Relaxed surfaces of GeTiTe (P4/nmm)

Miller indices refer to the conventional cell with roughly a = 3.7 Å, c = 8.8 Å. A slab's termination, or an adsorbate's site, needn't be the most stable one. Unless it was free, the lattice is the bulk crystal's, which may come from another functional.

A (001) slab (4 Ge, 4 Te and 4 Ti atoms), relaxed in r2SCAN+rVV10:
12
Lattice="3.6327 0 0 0 3.6327 0 0 0 30.6519" pbc="T T F"
Te 2.724 2.724 7.291
Ti 0.908 0.908 8.561
Ge 2.724 0.908 10.591
Ge 0.908 2.724 10.591
Ti 2.724 2.724 12.626
Te 0.908 0.908 13.858
Te 2.724 2.724 16.794
Ti 0.908 0.908 18.026
Ge 2.724 0.908 20.061
Ge 0.908 2.724 20.061
Ti 2.724 2.724 22.091
Te 0.908 0.908 23.361
